Relaxed crystal structures

Rb2GeBr6 (Fm-3m), relaxed in PBE:
{"group": "Fm-3m", "cell": {"a": 10.801}, "sites": [["Rb", "8c", 0.25, 0.25, 0.25], ["Ge", "4a", 0, 0, 0], ["Br", "24e", 0.2336, 0, 0]]}

Rb2NaAlAs2 (Ibam), relaxed in PBE:
{"group": "Ibam", "cell": {"a": 6.903, "b": 15.787, "c": 6.607}, "sites": [["Al", "4a", 0, 0, 0.25], ["Na", "4b", 0.5, 0, 0.25], ["As", "8j", 0.1995, 0.0886, 0], ["Rb", "8j", 0.7362, 0.1732, 0]]}

RbNbBr6 (C2/c), relaxed in PBE:
{"group": "C2/c", "cell": {"a": 10.816, "b": 10.189, "c": 11.708, "beta": 90.75}, "sites": [["Rb", "4e", 0, -0.0278, 0.25], ["Nb", "4c", 0.25, 0.25, 0], ["Br", "8f", 0.4721, 0.196, 0.0498], ["Br", "8f", 0.302, 0.4952, 0.9983], ["Br", "8f", 0.2007, 0.2665, 0.2118]]}
